Relaxed structures from a DFT study of the 180° domain wall on (21-30) in wurtzite Al0.704Sc0.296N

They can include metastable forms and reference structures, such as a clean host or a free molecule. Learned potentials proposed many of the starting structures, and made any amorphous part.

The alloy with the wall at one place (Al76N108Sc32), relaxed in r2SCAN+rVV10:
216
Lattice="10.0762 0 0 0 8.5572 0 0.0505 3.0211 28.6769" pbc="T T T"
Al 4.598 0.279 0.322
Al 9.75 0.192 0.368
N 2.679 0.271 0.357
N 7.852 0.097 0.477
N 0.165 1.94 0.689
Al 2.105 2.058 0.75
N 5.121 2.073 0.696
Sc 7.24 2.002 0.793
N 2.718 5.823 1.444
Al 4.67 5.79 1.431
Sc 9.767 5.845 1.512
N 5.262 7.581 1.579
N 7.665 5.808 1.727
Al 2.15 7.643 1.771
Al 7.159 7.597 1.816
N 0.278 7.76 1.845
Al 4.614 2.745 2.428
N 2.692 2.692 2.475
Sc 9.762 2.675 2.532
N 7.688 2.808 2.63
Al 2.239 4.55 2.829
N 5.14 4.549 2.809
N 0.394 4.528 2.865
Al 7.085 4.541 2.962
N 2.663 8.21 3.516
Sc 4.737 8.243 3.482
Al 9.689 8.294 3.542
N 7.732 8.404 3.466
Al 2.174 1.468 3.888
N 5.229 1.677 3.865
N 0.308 1.393 3.963
Al 7.133 1.596 3.954
Al 4.614 5.11 4.579
N 2.666 5.175 4.63
N 7.749 4.969 4.674
Sc 9.828 5.118 4.696
N 5.289 6.824 4.839
Al 2.079 7.05 4.911
Sc 7.345 6.969 4.952
N 0.088 7.148 5.02
N 2.699 2.093 5.617
Al 4.641 2.161 5.591
N 7.689 2.09 5.713
Sc 9.766 2.061 5.779
Al 2.207 3.891 6.046
N 5.198 3.942 5.978
Al 7.126 3.883 6.061
N 0.342 3.951 6.255
N 2.66 7.676 6.587
Sc 4.744 7.558 6.658
N 5.314 0.949 6.848
N 7.727 7.625 6.907
Al 9.659 7.592 6.851
Al 2.122 0.878 7.025
Al 7.184 0.888 7.084
N 0.221 9.307 7.273
Al 4.693 4.489 7.736
N 2.805 4.364 7.768
N 7.758 4.517 7.775
Al 9.656 4.518 7.863
Sc 2.169 6.295 8.082
N 5.248 6.241 8.179
N 0.082 6.327 8.201
Al 7.176 6.315 8.195
N 2.666 1.532 8.7
Sc 4.746 1.483 8.727
N 7.705 1.478 8.847
Al 9.632 1.447 8.898
Al 2.062 3.265 9.142
N 5.364 3.378 9.062
N 0.137 3.269 9.208
Al 7.224 3.319 9.171
Al 4.698 6.891 9.869
N 7.751 6.926 9.914
Al 9.626 6.938 9.928
N 2.791 6.826 9.959
N 5.309 8.639 10.126
Al 7.206 8.739 10.206
Sc 2.118 8.776 10.186
N 10.087 8.771 10.28
N 2.514 3.872 10.918
N 7.777 3.909 10.912
Al 9.693 3.891 10.941
Sc 4.641 3.95 10.881
N 5.358 5.812 11.216
N 0.131 5.723 11.313
Al 2.061 5.684 11.275
Al 7.212 5.717 11.272
Sc 4.821 9.393 11.991
N 7.643 9.389 11.997
Al 9.577 9.382 11.995
N 2.741 9.54 11.95
N 0.104 2.64 12.324
Al 2.036 2.664 12.32
Al 7.228 2.718 12.307
N 5.367 2.75 12.34
N 2.729 6.283 12.931
Sc 4.798 6.327 13.108
N 7.657 6.315 13.055
Al 9.6 6.308 13.056
N 0.059 8.128 13.327
Al 7.178 8.145 13.429
Sc 2.161 8.205 13.384
N 5.287 8.245 13.64
Al 9.648 3.279 14.05
N 7.742 3.353 14.025
N 2.608 3.086 14.091
Sc 4.716 3.157 14.237
Sc 2.156 5.03 14.447
N 0.037 5.09 14.456
Al 7.197 5.105 14.489
N 5.236 5.078 14.666
Al 9.678 8.72 15.048
N 7.799 8.616 15.1
N 2.766 8.871 15.229
Al 4.694 8.776 15.335
N 0.072 1.977 15.383
Al 2.066 2 15.531
Sc 7.374 1.995 15.587
N 5.296 1.917 15.779
Al 0.221 5.699 16.298
N 7.3 5.714 16.32
N 2.124 5.553 16.423
Al 5.364 5.719 16.412
N 9.868 7.507 16.485
Al 7.884 7.484 16.573
Sc 2.66 7.505 16.731
N 4.791 7.483 16.747
N 2.229 2.623 17.358
Sc 0.104 2.716 17.377
Al 5.379 2.675 17.482
N 7.355 2.763 17.532
Al 2.805 4.394 17.718
N 4.727 4.471 17.719
Al 7.839 4.566 17.723
N 9.712 4.671 17.755
N 7.331 8.287 18.213
Sc 0.13 8.18 18.437
Al 5.388 8.22 18.371
N 2.192 8.3 18.553
Al 2.813 10.045 18.788
N 4.738 9.984 18.783
Al 7.809 10.03 18.818
N 9.68 10.1 18.958
Al 5.303 5.062 19.441
N 7.161 5.052 19.377
N 2.23 4.973 19.455
Al 0.322 5.087 19.489
N 9.73 6.793 19.854
Sc 2.867 6.937 19.899
N 5.033 6.984 19.874
Sc 7.615 6.971 19.858
N 7.136 10.431 20.508
Al 5.268 10.566 20.521
N 2.251 10.598 20.577
Al 0.336 10.668 20.586
N 4.702 3.828 20.754
Al 2.775 3.848 20.883
Sc 7.836 3.817 20.861
N 9.945 3.921 20.935
Sc 0.188 7.587 21.646
N 2.275 7.63 21.731
Al 5.361 7.644 21.708
N 7.278 7.628 21.837
N 9.668 9.546 21.887
Al 2.848 9.418 21.985
N 4.745 9.434 21.969
Al 7.783 9.447 21.958
Al 0.332 4.54 22.694
N 2.319 4.534 22.687
Sc 5.195 4.533 22.662
N 7.269 4.575 22.677
Al 7.845 6.309 23.078
N 9.752 6.267 23.131
Al 2.803 6.413 23.059
N 4.688 6.508 23.062
N 7.223 10.177 23.609
Sc 0.261 10.047 23.747
N 2.345 10.021 23.717
Al 5.297 10.035 23.721
Al 7.828 3.377 24.017
Al 2.822 3.253 24.093
N 9.744 3.42 24.077
N 4.696 3.209 24.177
N 2.191 7.044 24.724
N 7.196 6.814 24.752
Al 0.289 6.926 24.782
Al 5.315 6.946 24.793
Al 2.836 8.794 25.106
N 4.773 8.772 25.121
Sc 7.741 8.757 25.073
N 9.829 8.689 25.231
N 7.204 3.967 25.685
N 2.188 3.744 25.802
Al 0.298 3.869 25.804
Al 5.322 3.889 25.819
N 9.796 5.647 26.057
Al 7.845 5.678 26.078
Sc 2.731 5.711 26.219
N 4.8 5.712 26.177
N 7.072 9.413 26.845
Al 0.347 9.403 26.896
N 2.301 9.351 26.911
Al 5.229 9.419 26.869
Al 2.781 11.186 27.208
N 4.747 11.242 27.196
Sc 7.797 11.237 27.176
N 9.925 11.21 27.19
N 7.326 6.243 27.802
Al 5.344 6.301 27.888
Sc 0.118 6.402 27.925
N 2.257 6.425 28.096
N 9.675 8.353 28.234
N 4.854 8.131 28.289
Al 2.867 8.166 28.322
Sc 7.567 8.217 28.373
